Relaxed surfaces of Mn7SbAsO12 (Imma)

Miller indices refer to the conventional cell with roughly a = 6.1 Å, b = 18.8 Å, c = 8.7 Å. A slab's termination, or an adsorbate's site, needn't be the most stable one. Unless it was free, the lattice is the bulk crystal's, which may come from another functional.

A (161) slab (8 As, 56 Mn, 96 O and 8 Sb atoms, net moment 38 μB), relaxed in r2SCAN+U with the first 69 atoms held:
168
Lattice="10.7298 0 0 5.1877 17.8408 0 0 0 24.8225" pbc="T T F"
O 7.847 5.684 10.496
O 12.692 8.5 10.494
O 6.288 11.827 10.517
O 11.582 11.869 10.491
O 9.164 2.656 10.645
O 3.421 2.928 10.581
O 2.653 5.583 10.56
Mn 7.849 17.011 10.643
O 10.777 14.639 10.711
As 6.254 5.168 10.823
Mn 13.324 10.501 10.988
Mn 9.696 11.261 10.957
Mn 5.188 1.781 11.075
Mn 8.698 7.737 11.079
Sb 7.035 13.573 11.146
Sb 12.4 13.574 11.146
Mn 10.907 1.572 11.207
Mn 9.806 4.66 11.157
Mn 3.702 7.519 11.217
Mn 15.104 15.893 11.345
Mn 11.476 16.654 11.316
As 2.628 4.139 11.469
O 10.438 6.66 11.649
O 14.021 12.513 11.586
O 6.229 3.721 11.728
O 5.466 6.378 11.716
Mn 6.221 10.143 11.658
O 6.93 0.804 11.808
O 11.765 3.62 11.791
O 7.779 15.321 11.774
O 13.219 15.276 11.802
O 8.659 12.719 11.917
O 1.944 0.629 12.025
O 4.335 9.459 12.004
O 9.629 9.5 11.978
Mn 11.565 8.368 12.327
Mn 8.047 2.527 12.496
Mn 9.718 14.521 12.655
O 3.416 4.417 12.947
O 6.216 13.424 12.964
O 11.656 13.38 12.992
O 12.626 10.165 13.059
O 9.865 1.317 13.237
O 4.33 1.418 13.174
O 9.175 4.234 13.172
O 2.771 7.561 13.195
O 8.065 7.603 13.169
Mn 4.331 12.745 13.321
O 10.834 16.231 13.323
O 5.092 16.503 13.259
O 7.259 10.373 13.389
As 2.736 0.902 13.501
Mn 6.179 6.995 13.635
Mn 9.806 6.235 13.666
Mn 6.289 0.394 13.835
Mn 5.18 3.471 13.757
Sb 3.518 9.308 13.824
Sb 8.882 9.308 13.824
Mn 6.858 15.356 13.753
Mn 10.915 3.253 13.895
Mn 12.577 15.146 13.884
Mn 11.586 11.627 14.023
Mn 7.959 12.388 13.994
As 15.028 17.713 14.147
O 6.92 2.394 14.327
Mn 2.704 5.877 14.336
O 10.504 8.247 14.263
O 1.949 2.112 14.394
O 7.899 17.296 14.406
Mn 4.609 11.113 7.526
O 3.95 0.799 7.631
O 8.124 4.137 7.726
Mn 11.951 5.066 7.721
O 2.891 4.097 7.752
O 10.767 12.87 7.843
O 10.644 15.959 7.786
O 6.971 7.225 7.916
O 5.544 12.781 7.898
O 9.23 1.081 8.019
As 9.681 9.473 8.011
O 6.103 9.861 7.958
O 15 16.049 8
Mn 6.413 3.425 8.095
O 12.714 6.893 8.068
O 11.389 10.039 8.133
Mn 6.023 14.781 8.347
Mn 12.967 15.547 8.305
Mn 8.56 5.986 8.386
Mn 2.829 2.248 8.518
Mn 13.097 8.835 8.49
Mn 12.065 11.894 8.465
Sb 10.534 17.742 8.526
Mn 9.658 3.056 8.552
Mn 3.697 5.767 8.598
Mn 7.288 11.744 8.625
Sb 15.828 17.749 8.612
As 6.138 8.361 8.793
O 13.822 10.925 8.785
Mn 9.845 14.309 8.818
O 6.726 16.692 8.888
O 10.43 5.045 9.005
O 4.508 7.863 9.045
O 0.924 1.589 9.063
O 6.121 1.714 9.06
O 9.709 7.995 9.057
O 8.931 10.649 9.123
O 13.129 13.679 9.239
O 5.479 4.878 9.343
O 7.861 13.758 9.319
O 12.289 17.132 9.351
Mn 4.329 12.732 9.705
Mn 11.418 6.893 9.792
Mn 8.042 1.017 9.97
O 6.854 8.655 10.316
O 9.738 17.623 10.316
O 5.402 14.423 10.405
O 15.158 17.678 10.444
O 9.666 11.059 14.325
O 4.277 11.034 14.441
O 8.559 14.171 14.387
O 13.42 17.218 14.433
O 5.175 8.459 14.533
O 6.139 5.224 14.576
O 11.542 5.223 14.627
O 14.437 14.258 14.586
Mn 8.051 4.099 15.042
Mn 9.913 15.963 15.215
Mn 6.186 10.337 15.476
O 10.611 0.177 15.623
O 2.769 8.975 15.684
O 8.155 9.243 15.722
O 4.313 3.541 15.825
O 9.034 5.853 15.792
O 7.511 11.995 15.775
O 6.074 15.006 15.843
O 9.901 3.376 15.864
O 12.396 12.186 15.865
O 11.597 14.855 15.88
O 10.901 17.835 15.996
O 3.765 6.266 16.068
As 4.445 14.432 16.132
Mn 11.454 8.557 16.167
Mn 6.554 1.952 16.438
Sb 5.353 5.126 16.361
Mn 9.212 11.011 16.394
Mn 3.477 11.223 16.444
Mn 6.791 17.016 16.363
Mn 2.55 2.638 16.47
Sb 10.832 5.12 16.457
Mn 4.401 8.089 16.486
Mn 8.08 13.992 16.479
Mn 8.004 7.392 16.554
Mn 12.803 16.84 16.571
O 9.874 12.839 16.757
O 8.585 15.952 16.809
Mn 9.723 1.665 16.852
O 4.555 12.943 16.876
As 11.601 13.361 16.937
O 6.752 3.972 16.994
O 6.054 6.912 16.977
O 4.939 9.76 16.991
O 10.506 10.041 17.03
O 14.385 15.62 17.001
O 2.437 0.821 17.246
O 8.043 0.878 17.227
O 11.172 6.829 17.179
Mn 9.334 17.809 17.214
O 1.347 3.992 17.331

A (110) slab (4 As, 28 Mn, 48 O and 4 Sb atoms, net moment 20 μB), relaxed in r2SCAN+U with the first 31 atoms held:
84
Lattice="8.797 0 0 -4.3985 9.9701 0 0 0 25.5485" pbc="T T F"
O 6.817 0.187 10.552
O 4.294 4.943 10.607
Mn 3.246 1.331 10.922
O 4.355 8.157 11.34
Mn -2.199 7.813 11.407
Mn 0.216 3 11.463
O 6.888 3.096 11.494
O 2.371 3.182 11.522
O 0.043 8.052 11.663
As 3.338 4.51 11.952
O 0.046 0.967 12.24
O 2.377 5.841 12.383
O -1.897 5.93 12.412
Mn 0.226 6.016 12.44
Mn 6.598 1.22 12.501
O 4.353 0.862 12.564
Mn 3.246 7.699 12.985
O 4.294 4.072 13.295
Mn 6.598 4.049 13.417
O -1.978 8.839 13.354
Sb 0 9.022 13.413
O 0.104 3.996 13.529
O 1.98 9.21 13.474
Mn 1.152 0.385 13.845
Mn -2.199 6.867 14.33
O 0.043 7.211 14.262
Mn 4.182 2.054 14.385
O 2.028 2.236 14.444
O 6.308 2.15 14.416
O 4.355 7.106 14.585
As 1.061 3.563 14.874
O 1.547 0.564 7.283
Mn 8.389 0.475 7.45
Sb 4.584 0.859 7.353
O 6.492 1.044 7.727
O -0.16 5.592 7.691
Mn -2.207 5.727 7.828
O 4.525 5.702 7.757
Mn 1.71 2.213 8.323
O 2.121 4.223 8.489
Mn -2.241 8.873 8.488
O -0.166 9.303 8.49
Mn 4.205 4.104 8.567
O 6.064 3.932 8.773
O 4.264 8.95 8.798
O 3.882 2.114 8.86
As 0.959 5.443 8.924
O 1.879 6.831 9.26
Mn 4.111 6.952 9.383
Mn 6.726 2.162 9.544
O -2.39 6.99 9.452
O 0.063 1.762 9.559
Mn 1.098 8.653 10
O 0.144 4.939 10.348
O -2.435 9.845 10.391
Sb 4.377 9.933 10.536
Mn 6.554 4.996 10.618
O -0.027 9.968 15.132
Mn 6.632 0.233 15.325
O 6.28 4.83 15.311
O 1.942 4.942 15.303
O 4.451 9.792 15.408
Mn 4.082 4.994 15.575
Mn 1.01 6.773 16.041
O -0.006 3.053 16.075
O 4.189 3.029 16.328
Mn 6.467 3.09 16.302
O -2.33 7.832 16.389
Sb 4.429 8.032 16.396
O 2.42 8.193 16.431
Mn -0.945 9.378 16.95
Mn 0.351 1.113 17.119
O 6.972 1.335 17.117
Mn -2.189 5.98 17.196
O 4.632 6.237 17.194
O 2.375 1.125 17.303
O -0.341 6.132 17.314
O 6.822 4.17 17.801
As 3.305 2.544 17.928
Mn 0.12 4.252 17.922
O 1.981 3.653 18.041
O 4.236 9.188 18.003
Mn 2.29 9.541 18.019
O 0.557 9.402 18.209

A (010) slab (8 As, 56 Mn, 96 O and 8 Sb atoms, net moment 43.9 μB), relaxed in r2SCAN+U:
168
Lattice="8.797 0 0 0 12.287 0 0 0 33.2503" pbc="T T F"
Sb 8.185 0 7.028
Sb 8.185 6.143 7.028
O 7.005 1.294 7.913
O 7.005 4.85 7.913
O 7.005 7.437 7.913
O 7.005 10.993 7.913
O 0.755 0 8.443
O 1.059 3.072 8.409
O 0.755 6.143 8.443
O 1.059 9.215 8.409
Mn 7.867 3.072 8.5
Mn 7.867 9.215 8.5
Mn 5.528 0 8.58
Mn 5.528 6.143 8.58
O 4.309 1.386 8.842
O 4.309 4.757 8.842
O 4.309 7.53 8.842
O 4.309 10.901 8.842
Mn 2.293 1.553 8.963
Mn 2.293 4.591 8.963
Mn 2.293 7.696 8.963
Mn 2.293 10.734 8.963
Mn 4.8 3.072 9.918
Mn 4.8 9.215 9.918
Mn 8.734 0 10.382
Mn 8.734 6.143 10.382
O 6.949 3.072 10.471
O 6.949 9.215 10.471
O 6.63 0 10.586
O 6.63 6.143 10.586
O 2.067 0 10.675
O 2.784 3.072 10.681
O 2.067 6.143 10.675
O 2.784 9.215 10.681
O 0.097 1.664 11.855
As 7.92 3.072 11.852
O 0.097 4.48 11.855
O 0.097 7.807 11.855
As 7.92 9.215 11.852
O 0.097 10.623 11.855
As 5.667 0 11.973
O 4.707 1.398 12.029
Mn 2.471 1.537 11.955
Mn 2.471 4.606 11.955
O 4.707 4.746 12.029
As 5.667 6.143 11.973
O 4.707 7.541 12.029
Mn 2.471 7.68 11.955
Mn 2.471 10.75 11.955
O 4.707 10.889 12.029
O 7.02 3.072 13.294
O 7.02 9.215 13.294
O 2.153 0 13.358
O 6.671 0 13.361
O 2.656 3.072 13.373
Mn 4.871 3.072 13.431
O 2.153 6.143 13.358
O 6.671 6.143 13.361
O 2.656 9.215 13.373
Mn 4.871 9.215 13.431
Mn 8.788 0 13.466
Mn 8.788 6.143 13.466
Mn 2.433 1.537 14.916
Mn 2.433 4.607 14.916
Mn 2.433 7.68 14.916
Mn 2.433 10.75 14.916
Mn 5.751 0 15.247
O 0.214 1.364 15.174
O 4.642 1.71 15.18
Mn 7.892 3.072 15.22
O 4.642 4.433 15.18
O 0.214 4.78 15.174
Mn 5.751 6.143 15.247
O 0.214 7.507 15.174
O 4.642 7.854 15.18
Mn 7.892 9.215 15.22
O 4.642 10.577 15.18
O 0.214 10.923 15.174
O 2.213 0 16.47
O 2.649 3.072 16.465
O 2.213 6.143 16.47
O 2.649 9.215 16.465
Sb 0.227 0 16.64
Sb 4.632 3.072 16.637
Sb 0.227 6.143 16.64
Sb 4.632 9.215 16.637
O 7.039 0 16.818
O 6.618 3.072 16.815
O 7.039 6.143 16.818
O 6.618 9.215 16.815
Mn 1.351 3.072 18.037
Mn 1.351 9.215 18.037
Mn 3.495 0 18.067
O 0.243 1.362 18.094
O 4.612 1.709 18.102
O 4.612 4.434 18.102
O 0.243 4.781 18.094
Mn 3.495 6.143 18.067
O 0.243 7.506 18.094
O 4.612 7.853 18.102
O 4.612 10.578 18.102
O 0.243 10.925 18.094
Mn 6.83 1.531 18.38
Mn 6.83 4.613 18.38
Mn 6.83 7.674 18.38
Mn 6.83 10.756 18.38
Mn 0.464 0 19.839
Mn 4.392 3.072 19.808
Mn 0.464 6.143 19.839
Mn 4.392 9.215 19.808
O 7.057 0 19.926
O 2.273 3.072 19.917
O 6.548 3.072 19.931
O 7.057 6.143 19.926
O 2.273 9.215 19.917
O 6.548 9.215 19.931
O 2.617 0 19.982
O 2.617 6.143 19.982
O 0.305 1.674 21.241
O 0.305 4.469 21.241
O 0.305 7.818 21.241
O 0.305 10.613 21.241
As 1.266 3.072 21.302
As 1.266 9.215 21.302
As 3.528 0 21.418
O 4.497 1.413 21.412
Mn 6.88 1.553 21.354
Mn 6.88 4.59 21.354
O 4.497 4.731 21.412
As 3.528 6.143 21.418
O 4.497 7.556 21.412
Mn 6.88 7.697 21.354
Mn 6.88 10.734 21.354
O 4.497 10.874 21.412
O 7.165 0 22.604
O 6.455 3.072 22.629
O 7.165 6.143 22.604
O 6.455 9.215 22.629
O 2.218 3.072 22.693
O 2.218 9.215 22.693
O 2.56 0 22.8
O 2.56 6.143 22.8
Mn 4.309 3.072 22.896
Mn 4.309 9.215 22.896
Mn 0.416 0 23.349
Mn 0.416 6.143 23.349
Mn 6.663 1.509 24.335
Mn 6.663 4.635 24.335
Mn 6.663 7.652 24.335
Mn 6.663 10.778 24.335
O 8.692 1.692 24.423
O 8.692 4.452 24.423
O 8.692 7.835 24.423
O 8.692 10.595 24.423
Mn 1.09 3.072 24.698
Mn 1.09 9.215 24.698
Mn 3.461 0 24.776
O 5.119 3.072 24.845
Mn 3.461 6.143 24.776
O 5.119 9.215 24.845
O 5.428 0 24.886
O 5.428 6.143 24.886
O 2.568 1.776 25.358
O 2.568 4.368 25.358
O 2.568 7.919 25.358
O 2.568 10.511 25.358
Sb 3.742 3.072 26.249
Sb 3.742 9.215 26.249

A (013) slab (8 As, 56 Mn, 96 O and 8 Sb atoms, net moment 35.3 μB), relaxed in r2SCAN+U with the first 91 atoms held:
168
Lattice="6.1435 0 0 3.0717 28.7934 0 0 0 28.8518" pbc="T T F"
Mn 6.143 8.839 11.435
Sb 3.072 0.674 11.531
O 3.072 13.549 11.46
Mn 4.608 15.058 11.533
Mn 7.679 15.058 11.533
O 6.143 16.583 11.59
Mn 3.072 21.291 11.628
O 4.778 28.017 11.708
O 7.509 28.017 11.708
Mn 6.143 26.316 11.799
As 6.143 5.523 11.855
O 3.072 10.54 12.007
Mn 1.536 12.131 11.985
Mn 4.608 12.131 11.985
O 6.143 13.641 12.058
O 4.485 24.767 12.152
O 7.802 24.767 12.152
Mn 6.143 23.181 12.274
O 6.143 10.607 12.445
Mn 6.143 2.224 12.458
O 6.143 7.05 12.597
O 4.777 21.531 12.714
O 7.51 21.531 12.714
O 3.072 7.102 12.936
O 6.143 4.287 13.018
Sb 6.143 20.094 12.979
O 4.778 18.657 13.248
O 7.509 18.657 13.248
O 3.072 4.341 13.369
O 3.072 0.78 13.518
Mn 3.072 9.159 13.504
Mn 6.143 17.008 13.676
O 1.659 15.425 13.807
O 4.485 15.425 13.807
O 6.143 26.54 13.915
O 6.143 0.847 13.951
Mn 4.608 28.043 13.976
Mn 7.679 28.043 13.976
As 3.072 5.871 14.105
O 1.366 12.171 14.248
O 4.777 12.171 14.248
Mn 6.143 13.877 14.169
Mn 3.072 18.885 14.333
Sb 6.143 10.72 14.429
O 6.143 23.595 14.358
Mn 4.608 25.104 14.431
Mn 7.679 25.104 14.431
Mn 3.072 2.544 14.526
O 3.072 26.629 14.488
O 1.365 9.27 14.606
O 4.778 9.27 14.606
Mn 6.143 7.568 14.697
As 3.072 15.569 14.752
O 6.143 20.585 14.905
Mn 4.608 22.176 14.883
Mn 7.679 22.176 14.883
O 1.659 6.02 15.05
O 4.485 6.02 15.05
O 3.072 23.687 14.956
Mn 6.143 4.434 15.172
O 3.072 20.653 15.343
Mn 3.072 12.27 15.356
O 3.072 17.096 15.495
O 1.366 2.784 15.612
O 4.777 2.784 15.612
O 6.143 17.148 15.834
Sb 6.143 1.346 15.877
O 3.072 14.332 15.916
O 4.437 28.703 16.146
O 7.85 28.703 16.146
O 6.143 14.387 16.267
O 6.143 10.826 16.416
Mn 6.143 19.204 16.402
Mn 3.072 27.054 16.573
O 4.73 25.471 16.705
O 7.557 25.471 16.705
O 6.143 7.793 16.813
O 3.072 10.893 16.849
Mn 1.536 9.295 16.874
Mn 4.608 9.295 16.874
As 6.143 15.917 17.003
O 4.438 22.216 17.146
O 7.849 22.216 17.146
Mn 3.072 23.922 17.067
Mn 3.072 0.137 17.231
O 6.143 4.847 17.256
Mn 1.536 6.356 17.328
Mn 4.608 6.356 17.328
Sb 3.072 20.766 17.327
O 3.072 7.881 17.386
Mn 6.143 12.589 17.424
O 6.143 15.8 7.301
O 6.143 12.965 7.618
O 6.143 9.197 7.99
O 3.072 9.205 8.231
O 6.143 6.507 8.339
Mn 1.462 7.969 8.319
Mn 4.682 7.969 8.319
As 6.143 14.469 8.328
Mn 6.143 17.496 8.384
O 3.072 6.52 8.63
Mn 6.143 11.128 8.566
Mn 1.481 5.007 8.727
Mn 4.663 5.007 8.727
O 6.143 3.47 8.788
O 3.072 3.546 9.112
Mn 1.471 2.062 9.23
Mn 4.673 2.062 9.23
Mn 3.072 16.438 9.205
O 6.143 0.778 9.329
O 4.672 14.625 9.266
O 7.614 14.625 9.266
Mn 3.072 13.098 9.429
O 4.544 17.792 9.366
O 7.743 17.792 9.366
O 3.072 0.819 9.547
O 1.711 11.422 9.761
O 4.432 11.422 9.761
Sb 3.072 10.012 10.073
O 3.072 25.89 10.077
O 1.724 8.551 10.445
O 4.419 8.551 10.445
O 3.072 23.07 10.521
Mn 3.072 27.924 10.458
Mn 3.072 6.958 10.804
O 1.424 5.368 10.92
O 4.72 5.368 10.92
O 6.143 19.439 11.127
As 3.072 24.611 11.145
Mn 4.569 18.141 11.183
Mn 7.718 18.141 11.183
O 3.072 19.335 11.164
Mn 3.072 3.827 11.289
O 3.072 16.572 11.322
O 1.725 2.173 11.44
O 4.419 2.173 11.44
O 4.425 19.275 17.418
O 7.862 19.275 17.418
Mn 3.072 17.636 17.519
Mn 1.515 3.364 17.698
Mn 4.629 3.364 17.698
As 6.143 25.659 17.696
O 6.143 1.908 17.772
O 3.072 4.857 17.86
O 4.683 16.083 17.893
O 7.604 16.083 17.893
Mn 3.072 14.549 17.984
Mn 6.143 22.502 18.058
O 3.072 1.88 18.347
O 1.709 12.953 18.359
O 4.434 12.953 18.359
O 6.143 27.188 18.363
Sb 3.072 11.559 18.777
O 6.143 24.396 18.799
O 1.681 9.833 19.038
O 4.463 9.833 19.038
Mn 3.072 8.373 19.386
O 1.456 6.655 19.729
O 4.688 6.655 19.729
Mn 3.072 5.184 19.879
Mn 6.143 9.96 19.977
Sb 3.072 1.974 20.282
O 1.768 3.444 20.258
O 4.376 3.444 20.258
As 6.143 6.879 20.672
Mn 6.143 3.851 20.947
O 6.143 8.405 21.323
O 6.143 5.635 21.806

A (161) slab (8 As, 56 Mn, 96 O and 8 Sb atoms, net moment 38 μB), relaxed in r2SCAN+U with the first 70 atoms held:
168
Lattice="10.7298 0 0 5.1877 17.8408 0 0 0 24.8322" pbc="T T F"
O 6.939 7.194 10.422
O 6.171 9.849 10.4
Mn 6.179 3.436 10.484
O 12.682 6.922 10.486
O 9.106 1.065 10.552
As 9.771 9.434 10.664
Mn 6.111 14.767 10.829
Mn 13.214 15.527 10.797
Mn 8.705 6.047 10.916
Mn 12.215 12.003 10.92
Sb 0 -0.001 10.987
Sb 5.365 -0.001 10.987
Mn 3.695 5.838 11.047
Mn 13.324 8.926 10.998
Mn 7.22 11.785 11.057
Mn 2.704 2.318 11.186
Mn 9.806 3.079 11.157
As 6.146 8.405 11.31
O 6.809 16.779 11.426
O 3.225 10.926 11.49
Mn 9.739 14.409 11.499
O 0.819 1.701 11.643
O 6.109 1.746 11.615
O 10.448 5.07 11.649
O 4.553 7.886 11.632
O 9.747 7.987 11.569
O 8.984 10.644 11.557
O 7.853 13.724 11.845
O 13.147 13.766 11.818
O 12.176 16.985 11.758
O 5.461 4.895 11.865
Mn 4.353 12.634 12.168
Mn 11.565 6.793 12.336
Mn 8.047 0.946 12.496
O 6.934 8.683 12.788
O 15.173 17.646 12.833
O 9.733 17.69 12.805
O 5.414 14.431 12.9
O 7.847 5.684 13.015
O 12.692 8.5 13.013
O 6.288 11.827 13.036
O 11.582 11.869 13.009
O 3.421 2.928 13.1
O 2.653 5.583 13.078
O 9.164 2.656 13.164
O 10.777 14.639 13.23
Mn 7.849 17.011 13.162
As 6.254 5.168 13.342
Mn 13.324 10.501 13.507
Mn 9.696 11.261 13.475
Mn 5.188 1.781 13.594
Mn 8.698 7.737 13.598
Mn 10.907 1.572 13.725
Mn 9.806 4.66 13.675
Mn 3.702 7.519 13.735
Sb 7.035 13.573 13.665
Sb 12.4 13.574 13.665
Mn 11.476 16.654 13.835
Mn 15.104 15.893 13.864
As 2.628 4.139 13.987
O 14.021 12.513 14.104
O 6.229 3.721 14.247
O 5.466 6.378 14.235
O 10.438 6.66 14.168
Mn 6.221 10.143 14.177
O 6.93 0.804 14.327
O 11.765 3.62 14.31
O 7.779 15.321 14.292
O 13.219 15.276 14.32
O 8.659 12.719 14.435
O 7.562 5.288 7.454
O 8.552 2.463 7.619
O 11.538 8.388 7.585
O 6.402 8.457 7.589
Mn 4.723 9.404 7.587
O 2.828 2.393 7.842
O 2.123 5.333 7.831
O 10.433 11.523 7.819
O 14.296 17.105 7.782
O 9.143 17.379 7.834
Mn 9.815 7.652 7.929
As 13.195 13.803 7.88
O 9.519 14.194 7.942
O 5.468 11.237 8.008
O 4.191 14.319 8.067
Mn 11.978 10.253 8.228
Mn 4.481 1.221 8.327
Mn 0.854 1.922 8.266
Mn 6.006 13.183 8.348
Sb 8.813 4.184 8.351
Mn 6.367 6.616 8.365
Mn 2.334 7.355 8.391
Mn 10.602 15.911 8.364
Mn 4.863 16.136 8.413
Sb 3.527 4.179 8.452
Mn 7.227 10.102 8.45
Mn 8.164 0.749 8.644
O 5.12 3.045 8.746
As 9.627 12.703 8.683
O 3.157 9.333 8.81
O 9.714 5.938 8.94
O 13.198 12.322 8.938
O 4.568 5.769 8.977
O 7.999 12.124 8.961
O 12.398 14.977 8.957
O 6.547 15.177 9.031
O 0.727 0.066 9.09
O 6.111 0.344 9.132
O 10.604 3.47 9.063
O 8.985 9.14 9.192
Mn 7.881 16.825 9.35
Mn 4.134 11.227 9.606
Mn 11.564 5.221 9.795
O 2.761 4.082 10.244
O 8.067 4.086 10.166
O 10.353 12.887 10.236
O 3.706 0.842 10.283
O 11.378 9.925 10.375
O 5.526 12.969 10.432
O 9.79 16.112 10.372
O 15.13 16.089 10.492
O 9.654 9.474 14.381
O 2.021 0.648 14.501
O 4.332 9.52 14.479
Mn 11.57 8.306 14.871
Mn 8.172 2.449 15.025
Mn 9.733 14.419 15.109
O 3.388 4.437 15.472
O 12.534 10.034 15.505
O 6.207 13.4 15.492
O 11.665 13.466 15.568
O 2.757 7.602 15.739
O 7.954 7.715 15.736
O 5.135 16.525 15.692
O 9.903 1.342 15.755
O 4.375 1.421 15.767
O 9.174 4.282 15.806
O 7.33 10.457 15.926
As 2.743 0.926 16.023
Mn 4.229 12.828 16.005
O 10.989 16.237 16.039
Mn 5.142 3.506 16.211
Sb 8.952 9.394 16.203
Mn 6.766 15.403 16.179
Mn 6.526 0.496 16.342
Mn 9.968 6.25 16.277
Mn 6.079 6.996 16.313
Sb 3.574 9.4 16.286
Mn 12.751 15.269 16.337
Mn 11.041 3.282 16.414
Mn 11.76 11.605 16.488
Mn 8.029 12.375 16.476
O 6.883 2.446 16.747
Mn 2.409 5.9 16.682
O 13.414 17.134 16.686
O 10.363 8.229 16.813
O 9.767 11.095 16.838
O 7.971 17.259 16.848
As 15.119 17.701 16.804
O 1.92 2.064 16.906
O 8.533 14.377 16.92
O 3.555 11.165 17.042
O 14.043 14.288 16.964
Mn 7.66 4.286 17.097
O 11.468 5.139 17.087
O 5.958 5.17 17.082
O 4.95 8.452 17.16
Mn 9.483 16.035 17.306

A (051) slab (6 As, 42 Mn, 72 O and 6 Sb atoms, net moment 29.4 μB), relaxed in r2SCAN+U with the first 52 atoms held:
126
Lattice="6.1435 0 0 3.0717 23.9507 0 0 0 26.3053" pbc="T T F"
O 6.143 4.221 11.138
As 3.072 0.905 11.325
O 4.438 16.413 11.258
O 7.849 16.413 11.258
O 3.072 4.753 11.367
Mn 6.143 21.371 11.547
O 1.659 1.784 11.702
O 4.485 1.784 11.702
Mn 3.072 10.222 11.705
O 6.143 13.575 11.841
Mn 4.608 18.593 11.865
Mn 7.679 18.593 11.865
O 3.072 13.977 12.015
Mn 3.072 6.745 12.116
O 3.072 23.093 12.09
O 4.778 11.214 12.198
O 7.509 11.214 12.198
O 6.143 23.419 12.23
Mn 1.536 3.893 12.628
Mn 4.608 3.893 12.628
Sb 3.072 15.873 12.617
O 6.143 8.333 13.009
O 4.777 20.531 13.034
O 7.51 20.531 13.034
Mn 6.143 1.045 13.11
O 3.072 8.647 13.145
O 3.072 17.766 13.224
Mn 4.608 13.149 13.382
Mn 7.679 13.149 13.382
O 6.143 18.173 13.399
O 1.413 6.015 13.527
O 4.73 6.015 13.527
Mn 3.072 21.522 13.539
Mn 6.143 10.387 13.687
O 6.143 3.029 13.868
As 6.143 6.892 13.908
O 4.437 15.338 13.976
O 7.85 15.338 13.976
O 3.072 3.585 14.108
Mn 6.143 16.377 14.36
Sb 6.143 19.913 14.359
Mn 6.143 23.444 14.368
O 6.143 12.298 14.622
O 1.366 0.54 14.742
O 4.777 0.54 14.742
As 3.072 8.983 14.809
O 3.072 12.831 14.851
Mn 3.072 5.498 15.031
O 1.659 9.862 15.186
O 4.485 9.862 15.186
Mn 3.072 18.299 15.189
O 6.143 21.652 15.325
O 6.143 11.32 7.437
As 6.143 16.688 7.742
Mn 6.143 7.29 7.787
O 1.602 8.499 7.913
O 4.542 8.499 7.913
Mn 6.143 13.248 8.133
O 6.143 20.67 8.205
Mn 1.438 10.498 8.495
Mn 4.705 10.498 8.495
O 4.802 17.574 8.523
O 7.485 17.574 8.523
O 6.143 5.571 8.68
O 3.072 5.96 8.664
O 6.143 15.161 8.7
O 3.072 15.224 8.914
Mn 6.143 22.528 8.867
Sb 3.072 7.878 9.068
Mn 4.734 19.557 9.107
Mn 7.553 19.557 9.107
Mn 3.072 16.868 9.504
O 6.143 0.391 9.616
O 3.072 9.872 9.614
O 4.743 12.382 9.558
O 7.544 12.382 9.558
O 3.072 0.502 9.701
Mn 1.527 5.278 9.887
Mn 4.617 5.278 9.887
O 6.143 10.086 10
Mn 3.072 13.616 9.988
O 4.445 21.923 10.024
O 7.842 21.923 10.024
O 3.072 18.878 10.166
Mn 6.143 2.26 10.367
As 3.072 22.858 10.406
O 1.752 7.389 10.552
O 4.392 7.389 10.552
O 6.143 19.454 10.701
Mn 6.143 15.402 10.762
Mn 6.143 8.297 10.915
Sb 6.143 11.866 10.907
Mn 1.542 2.645 15.304
Mn 4.601 2.645 15.304
O 6.143 7.243 15.596
O 3.072 7.527 15.643
Mn 3.072 14.938 15.626
O 3.072 21.987 15.561
O 4.751 19.359 15.665
O 7.536 19.359 15.665
Mn 4.712 12.21 16.147
Mn 7.575 12.21 16.147
O 3.072 16.584 16.178
Sb 3.072 23.892 16.158
Mn 6.143 9.338 16.418
O 6.143 16.609 16.455
O 1.76 4.675 16.565
O 4.383 4.675 16.565
O 4.768 14.23 16.626
O 7.519 14.23 16.626
O 6.143 1.882 16.718
Mn 6.143 5.51 16.737
O 3.072 2.214 16.846
Mn 4.692 21.224 16.855
Mn 7.595 21.224 16.855
O 6.143 11.111 17.122
Mn 6.143 18.498 17.12
As 6.143 15.098 17.408
O 4.478 23.322 17.402
O 7.809 23.322 17.402
Mn 3.072 0.337 17.619
Sb 3.072 3.86 17.884
O 6.143 20.333 17.904
Mn 6.143 2.777 18.546
O 1.65 3.634 19.11
O 4.493 3.634 19.11
